Relaxed crystal structures

Na2Pd5P3 (C2/c), relaxed in r2SCAN:
{"group": "C2/c", "cell": {"a": 10.285, "b": 10.365, "c": 6.424, "beta": 96.75}, "sites": [["Na", "8f", 0.1098, 0.2386, 0.4242], ["Pd", "4e", 0, 0.5315, 0.25], ["Pd", "8f", 0.1339, 0.1968, 0.8981], ["Pd", "8f", 0.2237, 0.0063, 0.1832], ["P", "4e", 0, 0.9707, 0.25], ["P", "8f", 0.1434, 0.3994, 0.0519]]}

NaPd3Ge2 (P6/mmm), relaxed in r2SCAN:
{"group": "P6/mmm", "cell": {"a": 5.681, "c": 3.824}, "sites": [["Na", "1a", 0, 0, 0], ["Ge", "2c", "1/3", "2/3", 0], ["Pd", "3g", 0.5, 0, 0.5]]}

NaPd3Pb5 (P6/mmm), relaxed in r2SCAN:
{"group": "P6/mmm", "cell": {"a": 5.681, "c": 8.273}, "sites": [["Na", "1a", 0, 0, 0], ["Pd", "3g", 0.5, 0, 0.5], ["Pb", "1b", 0, 0, 0.5], ["Pb", "4h", "1/3", "2/3", 0.2092]]}

NaPd3Tl5 (P6/mmm), relaxed in r2SCAN:
{"group": "P6/mmm", "cell": {"a": 5.663, "c": 7.864}, "sites": [["Na", "1a", 0, 0, 0], ["Pd", "3g", 0.5, 0, 0.5], ["Tl", "1b", 0, 0, 0.5], ["Tl", "4h", "1/3", "2/3", 0.1992]]}

NaPd3Tl4Pb (P6/mmm), relaxed in r2SCAN:
{"group": "P6/mmm", "cell": {"a": 5.672, "c": 7.919}, "sites": [["Na", "1a", 0, 0, 0], ["Pd", "3g", 0.5, 0, 0.5], ["Pb", "1b", 0, 0, 0.5], ["Tl", "4h", "1/3", "2/3", 0.1985]]}

NaPd3TlPb4 (P6/mmm), relaxed in r2SCAN:
{"group": "P6/mmm", "cell": {"a": 5.72, "c": 8.038}, "sites": [["Na", "1a", 0, 0, 0], ["Pd", "3g", 0.5, 0, 0.5], ["Tl", "1b", 0, 0, 0.5], ["Pb", "4h", "1/3", "2/3", 0.2075]]}

NaPd4Sn4 (I4/m), relaxed in r2SCAN:
{"group": "I4/m", "cell": {"a": 8.98, "c": 5.157}, "sites": [["Na", "2a", 0, 0, 0], ["Pd", "8h", 0.379, 0.1032, 0], ["Sn", "8h", 0.1963, 0.3377, 0]]}

NaPd3HgPb4 (P6/mmm), relaxed in r2SCAN:
{"group": "P6/mmm", "cell": {"a": 5.696, "c": 8.006}, "sites": [["Na", "1a", 0, 0, 0], ["Pd", "3g", 0.5, 0, 0.5], ["Hg", "1b", 0, 0, 0.5], ["Pb", "4h", "1/3", "2/3", 0.2095]]}

NaPd3Tl5 (C2/m), no spin, relaxed in r2SCAN:
{"group": "C2/m", "cell": {"a": 9.864, "b": 5.668, "c": 7.788, "beta": 93.03}, "sites": [["Na", "2a", 0, 0, 0], ["Pd", "2d", 0, 0.5, 0.5], ["Pd", "4f", 0.25, 0.25, 0.5], ["Tl", "2c", 0, 0, 0.5], ["Tl", "4i", 0.3196, 0, 0.1974], ["Tl", "4i", 0.6521, 0, 0.1976]]}

NaPd3Hg4Tl (P6/mmm), relaxed in r2SCAN:
{"group": "P6/mmm", "cell": {"a": 5.606, "c": 7.428}, "sites": [["Na", "1a", 0, 0, 0], ["Pd", "3g", 0.5, 0, 0.5], ["Tl", "1b", 0, 0, 0.5], ["Hg", "4h", "1/3", "2/3", 0.1894]]}

NaPd3Hg5 (P6/mmm), relaxed in r2SCAN:
{"group": "P6/mmm", "cell": {"a": 5.614, "c": 7.349}, "sites": [["Na", "1a", 0, 0, 0], ["Pd", "3g", 0.5, 0, 0.5], ["Hg", "1b", 0, 0, 0.5], ["Hg", "4h", "1/3", "2/3", 0.1908]]}

NaMgPd3Hg4 (P6/mmm), relaxed in r2SCAN:
{"group": "P6/mmm", "cell": {"a": 5.527, "c": 7.387}, "sites": [["Na", "1a", 0, 0, 0], ["Pd", "3g", 0.5, 0, 0.5], ["Mg", "1b", 0, 0, 0.5], ["Hg", "4h", "1/3", "2/3", 0.1898]]}

NaPd3Hg5 (P4/nmm), relaxed in r2SCAN:
{"group": "P4/nmm", "origin": 2, "cell": {"a": 4.344, "c": 19.229}, "sites": [["Na", "2c", 0.25, 0.25, 0.0678], ["Hg", "2c", 0.25, 0.25, 0.9074], ["Hg", "4f", 0.75, 0.25, 0.2077], ["Hg", "4f", 0.75, 0.25, 0.4031], ["Pd", "2c", 0.25, 0.25, 0.3067], ["Pd", "2c", 0.25, 0.25, 0.5007], ["Pd", "2c", 0.25, 0.25, 0.6928]]}

NaPd3Hg5 (P6/mmm), relaxed in r2SCAN:
{"group": "P6/mmm", "cell": {"a": 5.61, "c": 14.749}, "sites": [["Na", "2e", 0, 0, 0.1348], ["Hg", "2c", "1/3", "2/3", 0], ["Hg", "4h", "1/3", "2/3", 0.1915], ["Pd", "6i", 0.5, 0, 0.3452], ["Hg", "2e", 0, 0, 0.3571], ["Hg", "2d", "1/3", "2/3", 0.5]]}

NaPd3Hg5 (Amm2), relaxed in r2SCAN:
{"group": "Amm2", "cell": {"a": 14.677, "b": 5.619, "c": 9.717}, "sites": [["Na", "4c", 0.1362, 0, 0], ["Hg", "2a", 0, 0, 0.3863], ["Hg", "2a", 0, 0, 0.7213], ["Hg", "4c", 0.19, 0, 0.3306], ["Hg", "4c", 0.1898, 0, 0.6641], ["Pd", "4c", 0.3445, 0, 0.4969], ["Pd", "8f", 0.3445, 0.2494, 0.2462], ["Hg", "4c", 0.3563, 0, -0.0041], ["Hg", "2b", 0.5, 0, 0.3305], ["Hg", "2b", 0.5, 0, 0.6643]]}

NaPd3Hg5 (Aem2), relaxed in r2SCAN:
{"group": "Aem2", "cell": {"a": 8.786, "b": 9.499, "c": 9.292}, "sites": [["Na", "4c", 0.1658, 0.25, 0], ["Pd", "4a", 0, 0, 0.1204], ["Pd", "8d", 0.3308, 0.0087, 0.6258], ["Hg", "4b", 0.5, 0, 0.3772], ["Hg", "4c", 0.1547, 0.25, 0.6517], ["Hg", "4c", 0.4809, 0.25, 0.1362], ["Hg", "8d", 0.162, 0.0671, 0.367]]}
